Relaxed structures: Fd-3m Bi2Ru2O7(111) on P63/mmc Mg(0001)

3 cells of Bi2Ru2O7(111) on 16 of Mg(0001), with [2-1-1] along [11-20]; the film is strained by −0.1% and −0.1% in the plane and +0.6% along its normal. The learned potential PET-MAD placed the film on the substrate, for up to three pairs of terminations. DFT then relaxed up to 6 Å on each side of the interface, with the rest of the substrate held and the rest of the film rigid, and the same atoms of each slab alone.

The interface (24 Bi, 80 Mg, 84 O and 24 Ru atoms), relaxed in r2SCAN+rVV10:
212
Lattice="12.567 0 0 -6.2835 10.8834 0 0 0 35.84" pbc="T T F"
Mg 1.571 0.907 6.707
Mg 4.713 0.907 6.707
Mg 7.855 0.907 6.707
Mg 10.996 0.907 6.707
Mg 0 3.628 6.707
Mg 3.142 3.628 6.707
Mg 6.284 3.628 6.707
Mg 9.425 3.628 6.707
Mg -1.571 6.349 6.707
Mg 1.571 6.349 6.707
Mg 4.713 6.349 6.707
Mg 7.855 6.349 6.707
Mg -3.142 9.07 6.707
Mg 0 9.07 6.707
Mg 3.142 9.07 6.707
Mg 6.284 9.07 6.707
Mg 0.001 1.813 9.324
Mg 3.143 1.813 9.324
Mg 6.285 1.813 9.324
Mg 9.427 1.813 9.324
Mg -1.57 4.534 9.324
Mg 1.572 4.534 9.324
Mg 4.714 4.534 9.324
Mg 7.856 4.534 9.324
Mg -3.14 7.255 9.324
Mg 0.001 7.255 9.324
Mg 3.143 7.255 9.324
Mg 6.285 7.255 9.324
Mg -4.711 9.975 9.324
Mg -1.57 9.975 9.324
Mg 1.572 9.975 9.324
Mg 4.714 9.975 9.324
Mg 1.571 0.907 11.921
Mg 4.713 0.907 11.921
Mg 7.854 0.907 11.921
Mg 10.996 0.907 11.921
Mg 0 3.628 11.921
Mg 3.142 3.628 11.921
Mg 6.283 3.628 11.921
Mg 9.425 3.628 11.921
Mg -1.571 6.349 11.921
Mg 1.571 6.349 11.921
Mg 4.713 6.349 11.921
Mg 7.854 6.349 11.921
Mg -3.142 9.069 11.921
Mg 0 9.069 11.921
Mg 3.142 9.069 11.921
Mg 6.283 9.069 11.921
Mg -3.186 7.255 14.437
Mg 0.055 1.845 14.477
Mg 3.147 1.845 14.507
Mg 6.284 1.815 14.52
Mg 9.46 1.755 14.528
Mg 1.56 4.54 14.453
Mg 7.868 4.562 14.494
Mg 3.14 7.239 14.512
Mg 6.265 7.258 14.466
Mg -4.72 10.017 14.526
Mg -1.579 9.959 14.473
Mg 1.548 9.966 14.524
Mg 4.696 9.973 14.523
Mg -1.574 4.521 14.568
Mg 4.695 4.555 14.694
Mg -0.048 7.282 14.703
Mg 9.42 3.448 17.01
Mg -3.241 8.897 17.046
Mg 6.252 9.171 16.955
Mg 4.639 0.816 17.113
Mg 11.303 0.926 17.142
Mg 1.593 6.298 17.102
Mg 3.165 9.055 17.106
Mg 3.018 3.739 17.218
Mg 6.322 3.701 17.184
Mg -1.83 6.278 17.19
Mg 7.653 6.447 17.2
Mg 0 9.271 17.205
Mg -0.12 3.652 17.253
Mg 7.909 0.83 17.39
Mg 1.789 0.951 17.457
Mg 4.939 6.403 17.54
O 7.847 2.693 17.811
O 3.177 7.218 17.762
O -3.043 10.578 17.904
O 1.388 4.585 18.03
O 6.188 0.209 18.098
O 0.183 1.872 18.094
O -3.332 7.191 18.079
O 6.267 7.775 18.24
O 6.47 5.254 18.324
O 2.552 10.311 18.428
O 2.914 2.308 18.501
O 0.152 8.521 18.975
Ru 1.238 2.994 19.67
Ru 7.314 6.676 19.781
Ru 0.996 10.195 19.777
Bi -2.123 4.555 20.039
Bi 4.021 1.109 20.136
Bi 10.349 1.41 20.117
Bi 1.174 6.817 20.139
Bi 4.19 8.355 20.136
Bi -5.035 10.106 20.122
Bi 7.615 3.134 20.174
Bi 4.004 4.933 20.193
Bi -1.989 8.617 20.192
O 4.963 3.041 20.605
O 5.422 10.113 20.642
O -0.946 6.762 20.671
O 8.198 0.939 20.796
O -0.597 3.08 20.828
O 5.609 6.592 20.85
O 1.866 1.461 20.864
O -4.43 8.119 20.943
O 1.965 8.832 20.907
O 2.054 4.322 20.958
O 8.222 5.307 20.956
O -0.568 10.099 20.992
O 10.307 1.554 22.341
O 4.033 0.9 22.429
O 7.741 3.042 22.442
O -2.242 4.522 22.437
O 4.044 5.161 22.397
O 1.445 6.648 22.358
O 4.039 8.156 22.354
O -2.251 8.741 22.4
O -4.849 10.269 22.396
Ru 2.098 1.204 22.923
Ru 8.393 1.2 22.919
Bi 5.284 2.912 22.924
Ru -0.996 3.036 22.911
Ru 2.112 4.79 22.934
Ru 8.414 4.877 22.927
Bi -1.014 6.525 22.935
Ru 5.29 6.655 22.918
Ru -4.189 8.439 22.941
Ru 2.125 8.483 22.929
Bi 5.323 10.204 22.931
Ru -0.991 10.267 22.946
O 6.512 0.863 23.305
O 0.239 4.468 23.331
O 6.494 8.139 23.325
O 0.209 1.522 23.419
O 2.79 3.001 23.448
O 6.527 5.207 23.437
O -3.48 6.65 23.448
O 0.234 8.789 23.433
O 2.775 10.273 23.428
O 2.297 0.885 24.868
O 8.65 1.514 24.866
O -1.397 2.982 24.878
O 8.58 4.513 24.868
O 2.367 5.142 24.866
O 4.886 6.609 24.878
O 2.297 8.141 24.868
O -3.917 8.769 24.866
O -1.397 10.237 24.878
O 5.242 3.01 25.255
O -1.041 6.638 25.255
O 5.242 10.266 25.255
Bi 0.047 1.284 25.71
Bi 6.33 4.912 25.71
Bi 0.047 8.54 25.71
Bi 3.077 3.082 25.763
Bi -3.206 6.71 25.763
Bi 3.077 10.338 25.763
Ru 9.45 3.012 25.914
Ru 3.167 6.64 25.914
Ru -3.117 10.268 25.914
Bi 6.277 1.192 26.063
Bi -0.006 4.82 26.063
Bi 6.277 8.448 26.063
O 4.03 0.909 26.855
O 10.309 1.507 26.895
O 7.704 3.023 26.854
O -2.254 4.537 26.855
O 4.025 5.135 26.895
O 1.421 6.65 26.854
O 4.03 8.165 26.855
O -2.258 8.762 26.895
O -4.863 10.278 26.854
O 1.076 2.954 27.086
O 7.359 6.582 27.086
O 1.076 10.21 27.086
O 6.041 1.654 28.299
O -0.243 5.282 28.299
O 6.041 8.91 28.299
O 3.532 3.039 28.741
Ru 7.377 3.019 28.748
Ru 1.094 6.646 28.748
O -2.751 6.667 28.741
Ru -5.189 10.274 28.748
O 3.532 10.294 28.741
O -0.182 0.898 28.781
Ru 4.184 1.195 28.751
Ru 10.424 1.303 28.8
O 6.101 4.526 28.781
Ru -2.1 4.823 28.751
Ru 4.141 4.931 28.8
O -0.182 8.153 28.781
Ru 4.184 8.45 28.751
Ru -2.143 8.559 28.8
O 2.298 0.874 29.218
O 8.606 1.679 29.193
Bi 1.138 2.765 29.17
O -1.496 3.077 29.166
O 8.582 4.502 29.218
O 2.323 5.307 29.193
Bi 7.422 6.393 29.17
O 4.787 6.705 29.166
O 2.298 8.13 29.218
O -3.961 8.935 29.193
Bi 1.138 10.02 29.17
O -1.496 10.332 29.166

The strained slab of Fd-3m Bi2Ru2O7(111) alone (24 Bi, 84 O and 24 Ru atoms), relaxed in r2SCAN+rVV10:
132
Lattice="12.567 0 0 -6.2835 10.8834 0 0 0 24" pbc="T T F"
Bi -1.824 5.221 6.688
O 6.445 0.778 6.999
O 0.343 1.482 6.992
O 0.309 4.561 6.987
O 6.558 5.17 7.021
O -3.521 6.831 7.007
O 6.534 8.077 6.957
O 0.281 8.85 7.001
O 2.678 3.034 7.104
O 2.819 10.284 7.051
O 3.047 6.682 7.231
O 9.711 3.581 7.299
O -3.068 10.242 7.267
Bi 4.47 1.077 7.937
Ru 7.298 6.822 7.922
Ru 0.984 10.189 7.904
Bi -5.171 10.522 7.933
Bi 10.215 1.216 8.004
Ru 1.126 2.943 7.971
Bi 7.573 3.51 7.959
Bi 4.314 4.967 8
Bi 3.958 8.546 7.971
Bi 1.089 6.359 8.079
Bi -2.265 8.379 8.085
O -1.348 6.156 8.617
O 5.168 10.447 8.733
O 5.416 3.063 8.755
O 8.278 0.79 9.044
O 1.896 1.454 9.018
O 1.954 4.563 9.017
O 5.627 6.612 8.985
O -4.334 8.095 9.042
O 1.978 8.884 9.046
O -0.582 10.365 9.046
O 8.034 5.257 9.13
O -0.299 2.983 9.191
O 10.334 1.516 10.392
O 4.057 5.138 10.411
O 4.03 8.157 10.43
O -2.28 8.816 10.438
O 4.016 0.863 10.498
O 1.565 6.672 10.528
O -4.849 10.276 10.458
O 7.77 3.018 10.601
O -2.266 4.465 10.736
Bi -1.127 6.406 10.826
Ru 2.142 1.192 10.948
Ru 8.397 1.215 10.949
Ru -0.983 3.037 10.934
Bi 5.318 2.957 10.897
Ru 5.256 6.674 10.939
Bi 5.274 10.287 10.886
Ru 8.421 4.82 10.992
Ru 2.137 4.869 10.983
Ru -4.182 8.485 10.962
Ru 2.128 8.472 10.956
Ru -1.016 10.294 10.969
O 6.568 8.007 11.315
O 6.515 0.855 11.379
O 0.242 4.537 11.398
O 0.213 1.508 11.5
O 2.741 3.028 11.452
O 6.489 5.143 11.482
O -3.432 6.657 11.469
O 0.268 8.877 11.468
O 2.825 10.289 11.507
O 2.297 0.891 12.906
O 8.65 1.519 12.904
O -1.397 2.987 12.916
O 8.58 4.519 12.906
O 2.367 5.147 12.904
O 4.886 6.615 12.916
O 2.297 8.147 12.906
O -3.917 8.775 12.904
O -1.397 10.243 12.916
O 5.242 3.016 13.293
O -1.041 6.644 13.293
O 5.242 10.271 13.293
Bi 0.047 1.29 13.748
Bi 6.33 4.918 13.748
Bi 0.047 8.546 13.748
Bi 3.078 3.088 13.802
Bi -3.206 6.716 13.802
Bi 3.078 10.344 13.802
Ru 9.45 3.018 13.952
Ru 3.167 6.646 13.952
Ru -3.117 10.274 13.952
Bi 6.277 1.198 14.102
Bi -0.006 4.826 14.102
Bi 6.277 8.454 14.102
O 4.03 0.915 14.893
O 10.309 1.513 14.934
O 7.704 3.028 14.893
O -2.253 4.543 14.893
O 4.025 5.14 14.934
O 1.421 6.656 14.893
O 4.03 8.17 14.893
O -2.258 8.768 14.934
O -4.863 10.284 14.893
O 1.076 2.96 15.125
O 7.359 6.587 15.125
O 1.076 10.215 15.125
O 6.041 1.66 16.337
O -0.243 5.288 16.337
O 6.041 8.915 16.337
O -0.182 0.903 16.819
Ru 4.184 1.2 16.79
Ru 10.424 1.309 16.839
O 3.532 3.045 16.78
Ru 7.377 3.024 16.786
O 6.101 4.531 16.819
Ru -2.1 4.828 16.79
Ru 4.141 4.937 16.839
O -2.751 6.672 16.78
Ru 1.094 6.652 16.786
O -0.182 8.159 16.819
Ru 4.184 8.456 16.79
Ru -2.143 8.565 16.839
Ru -5.189 10.28 16.786
O 3.532 10.3 16.78
O 8.606 1.685 17.231
Bi 1.138 2.771 17.208
O -1.496 3.083 17.205
O 2.323 5.312 17.231
Bi 7.422 6.398 17.208
O 4.787 6.71 17.205
O -3.961 8.94 17.231
Bi 1.138 10.026 17.208
O -1.496 10.338 17.205
O 2.298 0.88 17.256
O 8.582 4.508 17.256
O 2.298 8.136 17.256
